Relaxed structures: amorphous SiO2/HfO2 with an oxide layer of 75% Y and 25% Yb

Each slab has the added oxide between SiO2 below and HfO2 above. Learned potentials melted, quenched and relaxed it. DFT then relaxed only its middle, for up to 12 steps.

A slab (Hf24O108Si24Y6Yb2), relaxed in r2SCAN:
164
Lattice="10.5 0 0 0 10.5 0 0 0 29" pbc="T T F"
O 2.17 0.05 5.134
O 9.89 1.242 5.093
O 4.675 0.869 5.159
O 7.197 1.579 5.336
O 4.207 8.718 5.496
O 5.341 3.475 5.614
Si 0.76 0.581 5.787
Si 3.661 10.243 5.764
Si 5.706 1.906 5.879
O 4.379 6.017 5.873
O 2.787 3.875 5.976
Si 8.631 1.666 6.087
Si 4.265 4.461 6.328
Si 4.683 7.5 6.486
O 0.191 9.733 6.493
O 0.354 4.46 6.644
O 1.183 1.843 6.712
O 8.65 3.185 6.676
O 6.298 7.531 6.748
Si 1.56 3.396 6.923
O 8.454 5.859 7.051
O 8.646 0.603 7.329
Si 9.352 4.511 7.28
O 3.704 10.429 7.389
O 5.608 1.663 7.496
Si 7.62 7.162 7.635
O 8.622 8.437 7.632
Si 9.533 9.768 7.636
O 3.813 7.754 7.842
O 4.452 4.374 7.953
Si 4.726 0.668 8.419
O 2.054 3.38 8.469
O 9.582 4.357 8.876
Si 3.22 4.345 9.069
O 7.171 6.792 9.134
O 10.175 10.141 9.093
O 2.665 5.834 9.241
Si 3.376 7.292 9.324
O 5.608 10.066 9.256
O 4.05 1.421 9.632
O 1.611 1.279 9.992
O 2.373 8.316 10.002
Si 0.071 0.771 10.187
O 9.601 2.082 10.212
O 4.732 7.063 10.192
Si 9.761 3.71 10.331
O 3.406 3.607 10.5
Si 6.312 7.124 10.461
Si 2.941 2.041 10.607
Si 5.777 9.905 10.894
O 6.714 8.575 11.042
O 0.678 4.03 11.057
O 8.72 4.399 11.352
O 6.625 0.677 11.462
O 0.171 0.038 11.634
O 6.633 5.992 11.558
Y 2.307 9.553 11.635
O 6.477 3.309 11.804
O 4.435 9.767 11.763
O 2.96 1.493 12.133
Si 7.323 4.661 12.082
Si 6.805 1.872 12.504
Si 0.919 4.332 12.645
O 2.522 4.65 12.81
O 8.275 1.9 13.189
O 0.17 5.626 13.246
Yb 10.11 0.855 13.522
O 0.543 2.997 13.517
O 7.468 4.909 13.738
O 1.712 8.728 13.658
O 5.873 1.854 13.85
O 4.967 4.85 13.924
Y 3.846 1.308 14.085
Si 3.381 4.725 14.17
O 9.64 9.605 14.636
Si 6.232 5.508 14.711
Y 0.719 6.811 14.845
O 1.6 0.664 14.917
O 3.141 3.287 14.929
O 2.925 6.107 14.95
Si 2.046 9.588 15.005
O 5.923 7.032 15.059
O 3.684 9.694 15.133
Y 7.617 2.775 15.273
O 9.592 1.842 15.578
Y 1.012 2.94 15.684
Y 4.095 7.612 16.027
O 6.563 4.684 16.094
O 0.776 4.995 16.237
O 1.586 8.546 16.205
O 7.023 1.036 16.336
Yb 8.971 10.456 16.319
O 2.454 2.961 17.893
O 7.788 3.137 17.88
O 2.514 6.695 17.903
O 5.125 6.849 17.923
O 7.838 9.758 18.037
O 10.436 10.225 17.991
O 0.039 3.01 18.065
O 5.287 3.021 18.073
O 7.657 6.61 18.093
O 10.491 6.744 18.124
O 5.3 9.983 18.12
O 2.468 10.202 18.138
Hf 6.503 1.321 18.239
Hf 6.596 4.781 18.218
Hf 1.212 4.981 18.223
Hf 1.336 8.406 18.343
Hf 1.346 1.355 18.59
Hf 6.574 8.288 18.581
Hf 3.884 3.117 19.503
Hf 9.124 3.08 19.497
Hf 3.864 6.595 19.536
O 8.025 1.298 19.6
O 2.758 4.852 19.622
Hf 9.102 6.558 19.581
Hf 9.143 10.03 19.621
Hf 3.918 10.126 19.597
O 8.006 4.79 19.738
O 2.779 8.344 19.775
O 0.011 4.866 19.943
O 5.283 4.921 19.89
O 5.259 1.313 20.003
O 2.768 1.416 19.957
O 8.006 8.29 20.014
O 0.06 8.464 20.002
O 10.498 1.32 20.077
O 5.261 8.312 20.095
O 4.122 3.101 21.68
O 9.373 3.095 21.676
O 4.115 6.611 21.684
O 9.367 6.605 21.677
O 4.113 10.108 21.681
O 9.364 10.106 21.675
O 1.401 3.103 21.869
O 6.65 3.103 21.869
O 1.393 6.605 21.876
O 6.642 6.606 21.878
O 1.391 10.106 21.875
O 6.641 10.104 21.877
Hf 0.279 1.355 22.161
Hf 5.529 1.355 22.164
Hf 0.284 4.851 22.16
Hf 5.533 4.852 22.165
Hf 0.278 8.356 22.162
Hf 5.527 8.357 22.169
Hf 2.866 3.103 23.263
Hf 8.118 3.1 23.26
Hf 2.864 6.605 23.266
Hf 8.117 6.603 23.262
Hf 2.862 10.106 23.266
Hf 8.114 10.104 23.262
O 9.407 1.35 23.635
O 4.157 1.355 23.638
O 9.412 4.849 23.628
O 4.161 4.854 23.634
O 4.156 8.36 23.642
O 9.408 8.355 23.632
O 1.715 1.358 23.69
O 6.967 1.356 23.69
O 1.721 4.852 23.689
O 6.973 4.851 23.689
O 1.715 8.355 23.689
O 6.968 8.354 23.692

A slab (Hf24O108Si24Y6Yb2), relaxed in r2SCAN:
164
Lattice="10.5 0 0 0 10.5 0 0 0 29" pbc="T T F"
O 2.688 8.373 5.19
O 5.634 8.903 5.23
O 8.114 7.74 5.287
O 8.917 5.226 5.523
O 0.233 7.231 5.512
O 9.83 2.774 5.735
O 7.098 3.295 5.939
O 2.514 5.866 5.86
Si 4.132 8.754 5.892
O 1.936 1.716 6.011
Si 9.237 6.753 5.95
Si 1.753 7.309 6.038
Si 7.04 8.724 6.034
O 4.581 2.198 6.2
Si 8.638 3.799 6.236
O 4.945 4.82 6.181
O 7.721 10.191 6.253
O 3.812 10.216 6.5
O 10.269 0.332 6.607
Si 0.407 1.832 6.562
Si 5.612 3.394 6.604
Si 3.354 1.25 6.712
Si 3.883 5.871 6.755
O 4.424 7.41 6.78
Si 8.854 0.055 7.366
O 9.16 6.843 7.573
O 6.888 8.104 7.556
O 1.863 7.658 7.657
O 8.757 3.938 7.863
O 0.353 2.418 8.1
O 8.46 1.379 8.216
O 5.71 3.415 8.208
O 3.043 1.366 8.28
O 3.432 5.638 8.31
Si 8.254 7.881 8.428
O 9.001 9.326 8.411
Si 9.342 2.672 8.694
Si 2.546 6.866 8.935
Si 5.658 3.101 9.79
Si 3.254 1.504 9.859
O 7.828 7.298 9.858
O 6.63 9.613 10.008
O 6.409 1.693 10.09
O 1.5 6.156 10.054
O 2.814 8.076 10.094
O 9.511 2.772 10.25
O 4.089 2.869 10.193
O 4.246 0.266 10.359
O 1.844 1.359 10.592
Si 5.885 0.342 10.757
O 6.461 4.123 10.755
Si 7.067 8.298 10.88
Si 1.685 7.302 11.223
O 0.276 7.963 11.699
Si 9.507 3.003 11.845
O 5.839 7.839 11.786
O 10.352 10.475 11.815
O 8.248 8.787 11.92
Si 1.151 0.961 12.024
O 8.914 4.568 11.97
Si 7.373 3.948 12.108
Y 3.858 9.209 12.113
O 5.821 0.033 12.333
O 8.039 2.427 12.393
Si 9.792 9.081 12.407
O 0.352 2.351 12.464
O 2.666 7.328 12.494
O 2.291 0.184 12.86
O 6.467 4.395 13.334
Y 6.688 8.784 13.801
O 2.542 4.623 13.866
O 9.458 9.182 14.015
O 7.325 6.752 14.201
O 4.509 8.786 14.186
O 10.32 4.061 14.535
O 0.71 6.527 14.513
Si 1.13 4.95 14.614
Si 6.547 5.398 14.626
Y 3.14 6.864 14.647
O 5.001 5.473 15.158
Yb 3.627 3.652 15.747
Y 9.323 7.112 15.671
Y 3.579 10.203 15.729
O 7.626 1.321 15.818
O 2.757 1.711 15.838
O 7.543 4.766 15.752
Y 9.063 3.025 15.866
O 2.418 8.432 15.945
O 7.47 8.83 15.86
Hf 9.01 10.279 15.875
O 1.912 4.944 16.104
O 10.416 1.181 16.212
O 10.235 8.946 16.682
O 5.353 3.122 17.327
O 5.273 10.289 17.326
Hf 1.459 1.697 17.538
O 0.143 3.428 17.59
O 0.182 6.581 17.565
O 5.516 6.918 17.626
O 8.094 6.877 17.623
O 2.384 10.307 17.729
Hf 6.676 1.513 17.837
O 7.982 3.144 17.813
O 2.739 3.355 17.778
Yb 6.692 5.039 17.832
Hf 1.478 8.328 17.765
O 8.051 10.315 17.804
O 2.722 6.685 17.888
Hf 6.705 8.51 17.891
Hf 1.45 5.03 18.147
O 10.487 1.332 19.034
Hf 4.135 3.226 19.243
Hf 9.341 6.741 19.223
Hf 4.189 6.824 19.227
Hf 3.961 10.299 19.201
O 5.26 1.466 19.327
Hf 9.355 3.236 19.268
O 5.157 4.979 19.322
O 10.494 8.563 19.284
Hf 9.338 10.219 19.343
O 5.237 8.674 19.366
O 2.718 1.547 19.625
O 7.987 5.035 19.631
O 10.469 5.004 19.56
O 7.926 8.479 19.649
O 2.717 8.554 19.611
O 7.96 1.5 19.699
O 2.7 4.952 19.751
O 3.852 3.268 21.322
O 9.103 3.261 21.325
O 3.858 6.761 21.323
O 9.107 6.763 21.322
O 3.857 10.259 21.325
O 9.106 10.26 21.324
O 1.327 3.261 21.52
O 6.577 3.262 21.519
O 1.333 6.764 21.514
O 6.582 6.763 21.521
O 1.33 10.262 21.52
O 6.58 10.261 21.516
Hf 2.443 1.512 21.809
Hf 7.694 1.512 21.808
Hf 2.446 5.013 21.806
Hf 7.694 5.012 21.808
Hf 2.449 8.513 21.808
Hf 7.699 8.512 21.809
Hf 5.106 3.262 22.906
Hf 10.357 3.261 22.908
Hf 5.111 6.762 22.908
Hf 10.364 6.762 22.904
Hf 5.114 10.26 22.906
Hf 10.361 10.26 22.908
O 1.007 1.511 23.335
O 3.817 1.518 23.277
O 6.257 1.51 23.331
O 9.066 1.513 23.281
O 1.007 5.012 23.329
O 3.814 5.015 23.283
O 6.256 5.011 23.333
O 9.067 5.015 23.279
O 1.014 8.51 23.331
O 3.822 8.511 23.282
O 6.263 8.513 23.334
O 9.073 8.513 23.282

A slab (Hf24O108Si24Y6Yb2), relaxed in r2SCAN:
164
Lattice="10.5 0 0 0 10.5 0 0 0 29" pbc="T T F"
O 8.064 9.692 5.103
O 6.904 7.275 5.344
O 8.141 2.042 5.544
O 1.685 6.778 5.614
O 9.667 7.594 5.618
O 1.143 9.414 5.607
O 4.306 6.373 5.74
Si 8.178 8.204 5.808
O 1.596 1.596 5.921
O 2.412 4.269 5.982
Si 8.206 0.493 6.097
Si 0.683 7.931 6.141
O 10.346 3.455 6.296
Si 2.838 5.842 6.267
Si 5.647 7.048 6.396
Si 0.858 0.258 6.489
O 9.749 0.4 6.612
Si 1.409 3.101 6.554
Si 8.802 3.103 6.62
O 8.108 4.556 6.795
O 5.395 8.51 7.125
O 6.993 0.261 7.192
O 7.948 8.412 7.428
O 6.148 6.028 7.544
O 0.767 7.976 7.772
O 2.857 6.079 7.861
Si 6.639 9.309 7.861
O 8.52 2.298 8.017
O 1.36 10.481 8.012
O 1.627 2.932 8.142
Si 7.375 5.182 8.113
Si 0.899 9.18 8.863
O 6.852 3.969 9.046
O 8.189 6.002 9.321
Si 3.21 5.618 9.4
O 6.45 9.354 9.426
Si 7.89 2.615 9.548
Si 2.061 2.936 9.667
O 3.353 3.989 9.668
O 2.284 9.099 9.746
O 10.179 9.554 9.851
O 6.672 1.615 10.011
O 4.528 6.399 10.006
O 4.592 0.256 10.07
O 9.19 1.632 10.214
O 2.497 1.464 10.271
O 1.996 5.997 10.42
Si 3.051 10.39 10.357
Si 6.286 0.107 10.484
O 0.835 3.398 10.536
Si 9.391 0.153 10.772
Si 7.951 5.334 10.805
O 8.324 3.732 10.871
O 7.948 10.044 11.151
O 6.534 5.747 11.549
Si 5.053 6.535 11.556
O 9.236 5.83 11.78
Si 2.082 5.788 12.045
O 3.009 10.148 11.956
O 5.891 0.1 12.104
O 10.198 0.513 12.163
Y 10.195 3.317 12.223
Yb 4.301 1.362 12.334
O 5.347 7.92 12.34
O 3.695 6.018 12.427
O 1.13 7.08 12.515
O 1.462 4.535 12.814
Si 10.013 6.85 12.8
O 9.352 8.304 12.917
Y 7.214 9.011 13.009
Si 0.12 0.457 13.725
O 5.695 2.382 13.697
Y 3.176 8.843 13.694
O 0.609 1.985 13.994
O 8.169 3.846 13.976
O 1.196 9.816 14.066
O 3.792 0.478 14.231
O 9.895 6.266 14.339
Si 6.86 3.129 14.531
O 9.396 0.062 14.771
O 6.37 10.034 14.795
O 7.682 7.745 15.022
Y 10.387 8.407 15.182
O 6.069 4.405 15.332
O 1.967 7.649 15.25
Hf 5.2 1.013 15.452
Y 8.148 5.654 15.483
O 4.557 8.137 15.621
O 7.101 2.038 15.759
Y 1.555 2.494 15.924
O 3.954 2.709 15.922
Hf 6.407 8.637 16.227
Si 4.777 4.056 16.346
O 3.727 5.258 16.274
O 9.858 3.052 16.497
Yb 8.943 1.057 16.638
Hf 3.2 7.085 16.614
O 0.829 0.8 17.017
O 4.801 0.021 17.143
O 9.416 5.856 17.347
O 6.672 6.883 17.348
O 10.183 8.818 17.364
O 7.328 9.992 17.472
O 1.534 3.644 17.844
O 5.479 3.741 17.758
O 1.595 6.913 17.956
Hf 10.055 4.161 18.147
O 4.221 7.234 18.582
Hf 9.991 7.38 18.655
O 8.34 3.432 18.798
Hf 0.768 10.46 18.801
O 9.25 0.518 18.852
O 2.657 9.694 18.869
Hf 4.375 0.036 19.033
Hf 6.229 7.04 19.208
Hf 6.533 3.325 19.336
O 3.743 1.864 19.368
O 8.16 8.078 19.353
Hf 7.661 10.091 19.424
Hf 2.367 3.179 19.564
Hf 2.566 6.763 19.628
O 6.24 1.322 19.691
O 3.156 4.984 19.832
O 0.26 5.401 19.768
O 5.7 8.992 19.827
O 0.853 1.751 19.858
O 6.007 5.202 19.943
O 0.458 8.61 19.922
O 1.784 3.429 21.529
O 7.039 3.426 21.537
O 1.788 6.925 21.529
O 7.039 6.919 21.534
O 1.784 10.422 21.528
O 7.033 10.429 21.536
O 4.509 3.425 21.722
O 9.76 3.429 21.733
O 4.512 6.925 21.73
O 9.761 6.929 21.726
O 4.508 10.428 21.731
O 9.754 10.425 21.72
Hf 0.369 1.675 22.009
Hf 5.624 1.677 22.02
Hf 0.375 5.179 22.014
Hf 5.626 5.175 22.017
Hf 0.373 8.679 22.011
Hf 5.622 8.677 22.017
Hf 3.036 3.425 23.113
Hf 8.288 3.426 23.124
Hf 3.036 6.924 23.116
Hf 8.289 6.926 23.119
Hf 3.033 10.425 23.115
Hf 8.287 10.425 23.117
O 1.737 1.675 23.481
O 4.178 1.68 23.541
O 6.99 1.68 23.496
O 9.432 1.671 23.537
O 1.738 5.181 23.491
O 4.181 5.171 23.536
O 6.991 5.175 23.495
O 9.434 5.181 23.542
O 1.741 8.677 23.486
O 4.182 8.675 23.541
O 6.993 8.675 23.487
O 9.435 8.678 23.538

A slab (Hf24O108Si24Y6Yb2), relaxed in r2SCAN:
164
Lattice="10.5 0 0 0 10.5 0 0 0 29" pbc="T T F"
O 3.106 8.949 5.089
O 0.48 10.253 5.118
O 5.95 8.423 5.241
O 4.925 0.256 5.57
O 8.492 9.428 5.677
O 8.967 1.576 5.819
Si 4.584 9.181 5.767
Si 1.683 9.349 5.812
O 7.892 6.78 5.916
Si 9.61 0.079 5.997
Si 7.364 8.308 6.085
O 0.907 7.991 6.206
O 6.48 2.259 6.333
O 8.209 4.13 6.509
O 10.202 5.732 6.628
Si 8.014 2.541 6.741
Si 5.309 1.259 6.774
Si 8.597 5.654 6.859
O 3.987 2.076 7.143
O 2.145 10.183 7.124
Si 0.682 6.831 7.284
O 4.511 8.769 7.361
O 10.131 0.107 7.554
O 2.105 6.207 7.656
O 7.072 8.589 7.668
O 5.833 0.377 8.037
Si 1.116 0.447 8.118
O 1.533 2.036 8.102
O 8.243 2.182 8.313
Si 3.064 2.583 8.341
Si 5.747 9.278 8.307
O 3.358 4.165 8.408
O 8.265 6.064 8.409
O 0.012 7.313 8.689
Si 2.675 5.5 8.976
Si 9.111 7.044 9.405
O 1.298 10.418 9.632
O 3.633 1.958 9.733
O 3.912 6.242 9.744
O 5.41 9.075 9.838
Si 7.744 2.013 9.859
O 6.161 2.384 9.931
O 1.467 5.074 10.004
O 8.568 8.392 10.025
O 6.554 5.418 10.353
O 8.018 0.546 10.513
O 9.393 5.805 10.557
Si 4.799 2.582 10.737
O 8.35 3.34 10.66
Si 4.989 5.659 10.844
Si 7.957 4.869 11.021
O 4.431 4.118 11.149
Y 4.052 10.222 11.065
Si 8.533 9.577 11.219
Si 0.527 5.459 11.309
Si 1.101 10.392 11.3
O 10.076 9.952 11.605
O 2.196 9.244 11.755
O 1.654 1.272 11.91
O 1.056 6.801 11.928
O 4.559 1.674 12.012
O 4.9 6.582 12.148
O 0.231 4.248 12.311
O 7.73 8.867 12.397
O 7.909 5.321 12.536
O 4.741 9.393 12.866
Y 2.663 2.983 13.009
Y 2.842 7.414 12.979
Y 6.8 7.071 13.488
O 2.481 5.241 13.816
O 7.328 3.182 14.125
Y 9.249 4.283 14.07
O 4.535 3.192 14.23
Si 5.101 9.889 14.354
O 5.968 5.44 14.7
O 6.441 0.148 14.777
Si 5.951 3.843 14.75
O 2.009 2.389 14.95
O 8.68 6.381 14.857
O 5.108 8.257 14.935
O 3.829 0.177 15.023
O 9.567 2.327 15.147
O 2.273 7.599 15.21
Hf 2.05 5.624 15.636
Yb 7.631 1.597 15.715
O 0.276 4.639 16.005
Yb 4.058 2.133 16.102
O 6.053 3.007 16.214
Si 8.562 7.154 16.248
Hf 0.654 2.241 16.287
Y 2.372 9.595 16.251
O 0.414 0.202 16.355
O 7.124 7.904 16.351
Si 5.512 7.979 16.512
O 9.668 8.28 16.531
O 3.158 4.264 16.598
O 4.88 9.319 17.21
O 4.891 6.728 17.297
O 2.42 1.283 17.396
O 8.648 6.165 17.596
O 8.387 0.402 17.669
O 9.148 2.99 17.927
Hf 10.026 9.693 17.856
Hf 10.091 4.708 18.038
O 1.532 6.083 17.97
O 5.066 1.321 18.187
O 1.556 9.126 18.221
O 1.111 3.279 18.316
Hf 2.851 4.45 18.54
O 4.869 4.462 18.758
Hf 5.108 9.879 19.113
O 6.551 8.152 19.191
Hf 1.88 1.451 19.312
Hf 8.399 1.623 19.304
Hf 5.131 6.538 19.299
Hf 1.798 7.539 19.419
O 3.756 8.199 19.437
O 9.972 8.258 19.377
Hf 8.327 7.083 19.496
O 10.382 0.711 19.589
Hf 5.262 2.67 19.603
O 7.137 3.026 19.722
O 3.152 2.914 19.807
O 10.027 5.55 19.842
O 3.363 0.24 19.934
O 6.773 0.333 19.936
O 3.166 5.883 19.936
O 6.884 5.739 19.962
O 1.56 1.639 21.514
O 5.061 1.639 21.517
O 8.561 1.64 21.517
O 1.562 6.891 21.523
O 5.061 6.887 21.52
O 8.564 6.891 21.52
O 1.564 4.363 21.712
O 5.063 4.36 21.714
O 8.564 4.364 21.717
O 1.564 9.612 21.715
O 5.064 9.61 21.712
O 8.562 9.612 21.714
Hf 3.315 0.225 21.997
Hf 6.814 0.226 22
Hf 10.312 0.226 21.998
Hf 3.314 5.477 22.002
Hf 6.814 5.475 22.002
Hf 10.313 5.479 22.005
Hf 1.563 2.888 23.1
Hf 5.062 2.888 23.103
Hf 8.563 2.888 23.103
Hf 1.562 8.141 23.108
Hf 5.063 8.139 23.104
Hf 8.562 8.14 23.104
O 3.313 1.593 23.468
O 6.814 1.592 23.474
O 10.313 1.593 23.47
O 3.313 4.034 23.527
O 6.812 4.034 23.529
O 10.316 4.034 23.527
O 3.314 6.843 23.476
O 6.813 6.844 23.473
O 10.312 6.845 23.478
O 3.314 9.285 23.528
O 6.811 9.285 23.528
O 10.312 9.287 23.527

A slab (Hf24O108Si24Y6Yb2), relaxed in r2SCAN:
164
Lattice="10.5 0 0 0 10.5 0 0 0 29" pbc="T T F"
O 5.563 3.87 5.11
O 8.309 4.967 5.124
O 2.836 3.386 5.344
O 0.028 6.51 5.384
O 0.514 9.245 5.5
O 0.252 3.848 5.608
O 1.137 1.319 5.802
Si 7.028 4.199 5.812
Si 9.777 5.136 5.846
O 6.629 0.207 6.005
O 9.182 0.542 6.024
O 7.637 2.713 6.02
Si 4.324 3.213 5.986
O 4.456 1.588 6.115
Si 1.472 2.885 6.081
Si 0.607 7.782 6.214
O 4.326 9.26 6.164
Si 0.201 0.11 6.335
Si 7.81 1.194 6.52
O 2.194 7.564 6.532
Si 5.103 0.162 6.556
O 6.644 5.121 7.107
Si 3.623 8.075 7.103
O 4.559 6.758 7.316
O 4.365 4.037 7.409
O 9.522 5.233 7.433
O 10.154 7.907 7.537
O 1.792 2.909 7.672
Si 5.218 5.362 7.875
O 0.399 10.289 7.956
O 7.838 1.337 8.122
O 5.194 0.178 8.164
O 3.38 8.829 8.528
Si 10.381 8.952 8.769
Si 1.466 3.823 8.949
Si 9.294 4.671 8.931
O 1.594 5.457 8.861
O 10.406 3.533 9.297
O 7.969 3.797 9.255
Si 4.099 10.125 9.275
O 8.976 9.397 9.399
Si 7.664 2.201 9.452
O 5.484 5.379 9.476
O 2.947 0.71 9.724
O 0.824 8.034 9.739
O 9.681 5.949 9.854
O 6.137 2.109 9.981
Si 0.765 6.413 9.977
O 2.202 3.247 10.263
O 8.582 1.392 10.527
O 4.832 9.814 10.7
Si 8.678 10.273 10.729
Si 2.675 1.802 10.91
Si 5.807 5.476 11.107
O 7.334 9.641 11.327
O 1.357 5.95 11.388
O 7.241 6.207 11.402
Si 5.623 2.428 11.488
O 4.048 2.265 11.593
O 9.93 10.021 11.675
O 6.033 3.957 11.791
O 4.607 6.224 11.817
Si 5.899 10.029 11.933
O 1.668 1.517 12.122
O 9.413 7.498 12.332
O 1.474 8.594 12.347
O 6.119 1.156 12.432
Y 0.864 3.969 12.419
O 9.229 4.84 12.629
Si 8.391 6.246 12.556
Si 10.382 8.761 12.596
Y 2.888 6.939 12.827
O 5.489 9.3 13.283
O 2.227 5.116 13.772
Y 2.052 10.3 13.813
O 7.699 6.385 14.062
O 10.325 9.376 14.08
O 0.305 3.443 14.402
Y 8.754 4.14 14.749
O 2.79 8.248 14.681
O 3.799 0.748 14.761
Yb 5.851 0.26 14.892
O 7.751 9.478 15.112
O 8.333 1.685 15.168
O 6.519 3.51 15.383
O 0.986 0.756 15.473
O 10.225 5.795 15.5
O 5.095 6.61 15.54
Hf 7.002 7.721 15.51
Hf 1.444 4.647 15.555
Hf 9.582 10.499 15.627
O 3.373 3.754 15.937
Hf 5.09 4.668 15.995
Hf 3.683 8.07 16.404
O 5.486 8.987 16.407
Y 2.752 1.571 16.458
Hf 7.41 2.255 16.907
O 10.259 9.041 16.886
O 5.795 1.069 17.048
O 1.072 3.227 17.003
O 8.576 4.019 17.007
O 1.834 6.305 16.959
Hf 10.32 7.103 16.991
O 8.185 7.261 16.966
O 2.973 9.784 17.302
O 8.785 0.749 17.439
O 5.667 4.739 17.809
O 3.953 7.116 18.248
Si 1.16 2.993 18.604
Yb 5.596 9.886 18.616
O 2.051 1.618 18.657
O 9.816 6.146 18.72
Hf 8.796 4.284 18.887
O 7.663 2.574 18.984
O 6.37 7.872 19.034
O 1.365 8.05 19.017
Hf 2.257 6.287 19.073
Hf 2.017 9.964 19.087
O 1.416 4.462 19.233
O 10.177 2.735 19.261
Hf 5.481 6.088 19.268
Hf 8.971 0.991 19.392
Y 8.416 7.72 19.572
O 7.396 5.408 19.84
O 3.84 10.023 19.836
O 7.498 10.137 19.774
O 0.111 10.36 19.825
O 3.802 5.27 19.943
O 2.031 1.168 21.486
O 5.536 1.166 21.485
O 9.034 1.17 21.486
O 2.04 6.419 21.499
O 5.539 6.418 21.499
O 9.041 6.423 21.505
O 2.035 3.892 21.691
O 5.538 3.891 21.688
O 9.037 3.895 21.694
O 2.039 9.139 21.683
O 5.538 9.137 21.684
O 9.038 9.142 21.691
Hf 0.288 5.01 21.987
Hf 3.787 5.007 21.979
Hf 7.287 5.009 21.985
Hf 0.289 10.257 21.968
Hf 3.788 10.255 21.965
Hf 7.287 10.255 21.97
Hf 2.034 2.417 23.074
Hf 5.536 2.417 23.073
Hf 9.034 2.417 23.075
Hf 2.041 7.672 23.081
Hf 5.538 7.671 23.082
Hf 9.04 7.674 23.088
O 0.283 1.122 23.443
O 3.786 1.124 23.437
O 7.284 1.122 23.442
O 0.285 3.563 23.508
O 3.785 3.565 23.503
O 7.284 3.564 23.507
O 0.296 6.376 23.462
O 3.791 6.375 23.454
O 7.288 6.376 23.459
O 0.292 8.82 23.501
O 3.789 8.82 23.502
O 7.287 8.819 23.503

A slab (Hf24O108Si24Y6Yb2), relaxed in r2SCAN:
164
Lattice="10.5 0 0 0 10.5 0 0 0 29" pbc="T T F"
O 8.124 0.929 5.158
O 7.974 6.078 5.302
O 0.269 1.223 5.43
O 9.106 3.44 5.359
O 7.489 8.835 5.375
O 5.513 0.102 5.471
Si 9.298 1.867 5.796
Si 7.098 10.354 5.82
O 2.879 0.58 5.97
O 4.642 2.486 6.063
Si 8.251 4.642 6.081
O 5.643 7.14 6.095
Si 7.268 7.373 6.056
O 1.047 9.253 6.235
O 6.774 4.021 6.28
O 4.247 4.987 6.317
Si 1.318 0.357 6.351
Si 4.408 0.924 6.355
O 2.831 7.26 6.414
Si 5.257 3.793 6.749
Si 4.265 6.544 6.737
Si 1.547 7.996 7.141
O 7.22 0.104 7.432
O 9.171 1.807 7.416
O 0.276 7.023 7.424
O 9.016 5.047 7.47
O 8.074 7.434 7.489
O 4.71 0.629 7.945
O 1.049 0.831 7.888
Si 9.333 6.546 8.044
O 5.75 8.758 8.248
O 5.366 3.629 8.362
O 4.401 6.579 8.36
O 2.059 8.61 8.549
Si 6.03 10.327 8.485
Si 10.263 1.562 8.569
O 0.261 3.093 8.844
O 2.837 3.448 8.922
Si 5.415 7.511 9.278
Si 4.291 3.785 9.569
O 9.373 6.455 9.624
Si 1.46 3.412 9.826
O 6.759 6.783 9.793
O 6.485 0.251 9.977
O 9.655 1.075 9.969
Si 1.823 8.63 10.133
O 4.005 5.191 10.402
O 0.273 8.902 10.372
O 1.373 4.878 10.474
O 4.644 2.746 10.733
Si 8.154 6.751 10.652
O 4.744 8.048 10.661
O 2.801 9.704 10.866
O 2.201 7.246 10.954
O 1.197 2.359 11.125
Si 2.63 5.679 11.114
O 8.549 8.19 11.291
Si 10.266 1.536 11.423
Si 6.604 0.359 11.605
Si 4.056 9.072 11.712
Si 9.873 9.118 11.718
O 8.089 5.654 11.795
O 5.136 10.228 12.097
O 10.463 0.126 12.171
O 6.389 1.802 12.33
O 9.285 2.475 12.299
Si 5.128 2.849 12.287
O 7.864 10.191 12.289
O 5.679 4.262 12.735
O 2.604 5.406 12.699
O 10.307 8.34 13.082
O 3.909 2.3 13.242
O 3.579 8.735 13.241
O 6.259 7.28 13.382
Hf 7.105 5.443 13.491
Y 1.56 7.162 13.778
Si 9.089 2.498 13.942
Yb 1.98 3.579 13.872
Y 8.067 8.684 13.997
Yb 4.37 0.361 14.223
O 8.325 3.884 14.414
O 0.18 2.501 14.463
O 8.467 1.196 14.649
O 0.914 5.266 14.688
O 8.387 6.605 14.653
O 5.971 9.566 14.919
Hf 5.084 7.528 14.997
O 5.799 5.393 15.244
O 3.176 7.064 15.241
O 2.785 0.745 15.573
O 2.805 3.683 15.768
O 9.159 9.424 15.812
Y 0.014 0.693 15.935
Y 9.549 5.422 15.901
O 5.355 2.119 16.169
O 0.335 7.164 16.407
Y 7.242 0.379 16.533
Hf 6.002 3.99 16.567
Y 2.281 5.69 16.631
O 5.6 7.591 16.83
Hf 3.252 2.127 16.876
O 8.943 1.776 17.153
O 1.192 2.003 17.541
O 7.709 4.276 17.634
O 4.464 4.326 17.7
Hf 9.775 8.326 17.678
O 0.476 4.693 17.76
O 5.415 10.165 17.832
O 0.505 9.943 17.902
O 8.068 9.488 18.084
O 8.202 6.916 18.175
Hf 9.906 2.97 18.359
Hf 6.522 8.288 18.406
O 2.733 6.345 18.705
O 3.287 1.436 18.826
Hf 1.323 0.609 19.238
O 0.068 7.379 19.304
O 5.92 6.568 19.412
Hf 4.305 5.254 19.527
Hf 7.63 5.379 19.453
Hf 4.439 10.436 19.537
Hf 0.956 5.68 19.559
O 10.287 1.711 19.725
O 9.54 4.453 19.89
O 2.685 9.623 19.928
O 6.098 4.143 19.988
O 2.594 4.271 20.075
O 5.943 9.235 20.096
O 0.884 0.196 21.635
O 4.384 0.203 21.631
O 7.884 0.204 21.633
O 0.888 5.446 21.639
O 4.385 5.455 21.636
O 7.884 5.456 21.639
O 0.886 2.921 21.829
O 4.385 2.929 21.832
O 7.888 2.93 21.827
O 0.885 8.17 21.82
O 4.386 8.177 21.834
O 7.884 8.177 21.832
Hf 2.635 4.042 22.121
Hf 6.136 4.046 22.117
Hf 9.639 4.044 22.12
Hf 2.634 9.291 22.113
Hf 6.134 9.294 22.119
Hf 9.636 9.293 22.114
Hf 0.884 1.453 23.22
Hf 4.384 1.456 23.217
Hf 7.885 1.46 23.216
Hf 0.885 6.708 23.218
Hf 4.384 6.706 23.223
Hf 7.884 6.709 23.223
O 2.634 0.161 23.585
O 6.132 0.166 23.588
O 9.634 0.163 23.587
O 2.633 2.603 23.649
O 6.137 2.606 23.641
O 9.635 2.605 23.646
O 2.638 5.413 23.593
O 6.133 5.415 23.591
O 9.635 5.415 23.591
O 2.63 7.855 23.644
O 9.639 7.857 23.643
O 6.135 7.857 23.651
